Relaxed surfaces of TlPO4 (Pnma)

Miller indices refer to the conventional cell with roughly a = 8.9 Å, b = 7.1 Å, c = 5.0 Å. A slab's termination, or an adsorbate's site, needn't be the most stable one. Unless it was free, the lattice is the bulk crystal's, which may come from another functional.

A (011) slab (48 O, 12 P and 12 Tl atoms), relaxed in r2SCAN with the first 30 atoms held:
72
Lattice="8.7214 0 0 0 9.1228 0 0 0 26.817" pbc="T T F"
O 2.279 5.706 11.242
O 6.639 7.978 11.242
Tl 0 0 11.388
Tl 4.361 4.561 11.388
O 2.082 1.145 11.533
O 6.443 3.417 11.533
O 0.011 5.716 12.269
O 4.372 7.968 12.269
O 5.759 5.943 12.548
P 1.454 6.181 12.466
P 5.815 7.503 12.466
O 1.398 7.741 12.548
O 8.181 1.155 13.088
O 3.82 3.407 13.088
Tl 2.999 0 13.408
Tl 7.359 4.561 13.408
O 2.177 5.716 13.729
O 6.538 7.968 13.729
O 4.599 1.382 14.269
O 0.239 3.18 14.269
P 0.183 1.62 14.351
P 4.544 2.941 14.351
O 1.626 1.155 14.548
O 5.986 3.407 14.548
O 8.276 5.706 15.284
O 3.915 7.978 15.284
Tl 5.997 0 15.429
Tl 1.637 4.561 15.429
O 8.08 1.145 15.575
O 3.719 3.417 15.575
O 0.412 7.877 7.139
O 4.865 5.675 7.168
Tl 2.195 8.349 8.053
O 6.912 8.001 8.225
O 2.628 5.913 8.383
P 4.206 6.132 8.383
P 8.286 7.376 8.378
O 4.168 7.826 8.421
O 8.256 5.862 8.482
O 2.234 1.186 8.985
O 6.349 3.208 9.007
Tl 1.164 4.767 9.493
Tl 5.681 9.106 9.541
O 0.415 7.923 9.602
O 4.825 5.839 9.758
P 7.139 2.907 10.212
O 2.843 3.233 10.23
O 7.303 1.311 10.299
P 2.858 1.687 10.293
O 8.644 3.316 10.335
O 4.324 1.259 10.497
O 6.035 5.82 16.32
O 3.055 5.873 16.518
P 7.5 6.249 16.524
O 1.714 7.878 16.482
P 3.219 7.468 16.605
O 7.515 7.794 16.587
O 5.533 1.278 17.059
O 1.222 3.362 17.215
Tl 0.473 0.206 17.324
Tl 4.677 4.545 17.276
O 8.124 5.748 17.832
O 4.009 7.77 17.81
O 2.102 1.301 18.335
O 7.731 1.351 18.434
P 6.153 1.57 18.434
P 2.072 2.814 18.439
O 6.191 3.264 18.396
O 3.447 3.44 18.591
Tl 8.163 3.788 18.764
O 5.493 1.113 19.649
O 1.225 3.315 19.678

A (101) slab (48 O, 12 P and 12 Tl atoms), relaxed in r2SCAN with the first 28 atoms held:
72
Lattice="7.2323 0 0 0 10.3433 0 0 0 27.297" pbc="T T F"
Tl 0 0 11.499
Tl 3.616 0 11.499
Tl 0 5.172 11.499
Tl 3.616 5.172 11.499
O 5.424 8.842 11.879
O 5.424 1.304 11.99
O 5.424 6.305 12.31
O 4.118 3.347 12.465
O 6.73 3.347 12.465
P 5.424 2.633 12.813
O 1.808 5.69 12.958
P 5.424 7.728 12.957
O 0.502 0.211 13.553
O 3.114 0.211 13.553
O 4.118 7.835 13.744
O 6.73 7.835 13.744
P 1.808 0.319 14.34
O 5.424 2.357 14.339
P 1.808 5.414 14.484
O 0.502 4.7 14.832
O 3.114 4.7 14.832
O 1.808 1.742 14.987
O 1.808 6.742 15.307
O 1.808 9.547 15.418
Tl 0 2.875 15.798
Tl 3.616 2.875 15.798
Tl 0 8.046 15.798
Tl 3.616 8.046 15.798
O 5.797 0.494 7.496
O 4.091 5.284 7.837
O 5.581 8.413 7.752
O 6.543 4.448 7.864
Tl 6.797 2.231 8.102
Tl 3.887 7.331 8.267
O 1.682 2.603 8.421
P 5.18 4.448 8.581
P 5.642 9.739 8.587
O 4.729 3.003 8.728
O 1.91 8.064 8.667
O 4.344 9.819 9.4
O 6.901 9.75 9.457
P 1.718 2.576 9.968
O 5.356 5.119 9.998
P 1.767 7.769 10.177
O 0.334 1.973 10.359
O 1.791 4.06 10.52
O 0.5 7.012 10.507
O 3.103 7.011 10.501
O 2.837 1.78 10.577
O 1.822 9.051 11.071
O 5.438 9.338 16.226
O 6.453 6.266 16.72
O 4.116 1.034 16.79
O 6.719 1.035 16.796
O 5.407 3.986 16.777
O 3.95 6.074 16.938
P 5.383 0.277 17.12
O 1.739 2.927 17.299
P 5.334 5.471 17.329
O 3.285 8.639 17.84
O 0.728 8.571 17.896
O 1.113 5.043 18.569
O 5.526 10.325 18.63
P 1.563 3.598 18.716
P 2.026 8.651 18.71
O 5.298 5.444 18.876
Tl 0.271 0.715 19.03
Tl 3.181 5.816 19.195
O 2.927 3.599 19.433
O 0.475 2.762 19.46
O 1.965 9.977 19.545
O 2.181 7.552 19.801

A (021) slab (96 O, 24 P and 24 Tl atoms), relaxed in r2SCAN with the first 52 atoms held:
144
Lattice="9.1228 0 0 0 12.1381 0 0 0 33.3346" pbc="T T F"
O 7.978 1.915 13.658
O 3.407 11.855 13.654
O 3.417 2.197 13.868
O 7.968 4.395 13.872
P 1.62 9.038 14.441
O 3.18 8.958 14.381
Tl 0 0 14.489
P 7.503 3.1 14.538
O 3.407 5.188 14.46
Tl 0 6.069 14.489
O 5.716 6.95 14.518
O 5.943 3.18 14.597
O 1.155 7.743 15.106
O 5.706 9.941 15.111
O 5.716 0.283 15.324
O 1.145 10.223 15.32
O 1.382 4.846 15.833
O 1.155 1.076 15.912
Tl 4.561 1.957 15.941
P 2.941 4.926 15.893
Tl 4.561 8.026 15.941
O 7.968 2.839 15.97
P 6.181 11.126 15.99
O 7.741 11.206 16.049
O 3.407 3.631 16.558
O 7.978 5.829 16.563
O 3.417 6.111 16.772
O 7.968 8.309 16.776
O 3.18 0.734 17.285
P 1.62 0.815 17.345
Tl 0 3.914 17.393
P 7.503 7.014 17.442
O 3.407 9.102 17.365
Tl 0 9.983 17.393
O 5.716 10.865 17.422
O 5.943 7.095 17.501
O 5.706 1.717 18.015
O 1.155 11.658 18.01
O 1.145 2 18.224
O 5.716 4.198 18.228
O 1.382 8.761 18.737
O 1.155 4.99 18.817
Tl 4.561 5.872 18.845
P 2.941 8.841 18.797
Tl 4.561 11.941 18.845
P 6.181 2.902 18.894
O 7.968 6.753 18.874
O 7.741 2.983 18.953
O 3.407 7.546 19.462
O 7.978 9.744 19.467
O 7.968 0.086 19.681
O 3.417 10.026 19.676
O 0.671 2.694 7.709
O 8.292 6.25 7.836
O 0.184 0.299 8.063
O 2.615 1.083 8.098
O 8.24 8.728 8.149
P 1.187 1.453 8.505
Tl 8.918 4.41 8.625
O 6.168 7.373 8.675
P 7.699 7.407 8.722
Tl 9.057 10.583 8.952
O 3.583 10.554 9.102
O 5.567 1.948 9.37
O 5.466 4.466 9.529
Tl 4.035 0.448 9.703
O 3.572 8.068 9.737
O 1.483 9.328 9.872
O 1.181 1.706 9.999
O 7.626 3.268 10.045
O 1.281 5.236 9.977
P 3.055 9.467 10.085
P 6.037 3.193 10.151
O 8.112 7.118 10.189
Tl 4.95 6.498 10.259
O 7.985 10.106 10.831
O 8.014 0.421 10.96
P 1.712 5.118 11.437
O 3.274 5.213 11.445
Tl 0.156 8.204 11.543
O 3.244 9.912 11.508
O 5.865 11.354 11.487
O 3.485 1.28 11.595
P 7.399 11.34 11.638
Tl 9.009 2.234 11.67
O 5.797 3.031 11.659
O 1.314 3.809 12.129
O 5.848 5.958 12.236
O 1.132 6.282 12.295
O 5.658 8.406 12.365
O 1.377 0.929 12.937
P 2.939 0.999 12.988
Tl 4.488 4.054 12.991
P 6.236 7.202 13.106
O 1.037 9.334 13.056
Tl 4.71 10.259 13.077
O 7.753 11.148 13.117
O 7.78 7.351 13.184
O 3.191 0.793 20.217
O 3.218 4.589 20.151
P 1.674 4.739 20.228
Tl 0.149 1.682 20.258
O 5.599 2.606 20.279
Tl 9.05 7.887 20.344
P 7.5 10.942 20.347
O 5.938 11.012 20.397
O 1.096 3.535 20.97
O 5.694 5.659 21.039
O 1.287 5.983 21.099
O 5.875 8.132 21.206
P 2.837 0.6 21.697
O 1.236 8.91 21.676
Tl 4.447 9.707 21.665
O 8.046 10.66 21.739
O 1.304 0.587 21.848
O 7.805 2.029 21.827
Tl 4.717 3.737 21.792
O 7.836 6.728 21.889
P 6.274 6.823 21.898
O 3.452 11.52 22.374
O 3.423 1.834 22.504
O 3.551 4.822 23.145
Tl 0.388 5.443 23.075
P 7.616 2.474 23.249
P 1.476 8.748 23.183
O 3.065 8.672 23.29
O 5.742 10.235 23.336
O 5.842 6.705 23.357
O 6.045 2.613 23.462
O 8.133 3.872 23.597
Tl 8.596 11.493 23.631
O 0.905 7.474 23.805
O 1.005 9.992 23.965
O 8.145 1.387 24.233
Tl 4.496 1.358 24.383
P 3.137 4.534 24.612
O 1.606 4.568 24.66
Tl 4.357 7.531 24.71
P 5.748 10.488 24.83
O 3.678 3.213 25.185
O 7.177 10.858 25.237
O 4.745 11.642 25.272
O 3.731 5.69 25.498
O 5.233 9.247 25.625
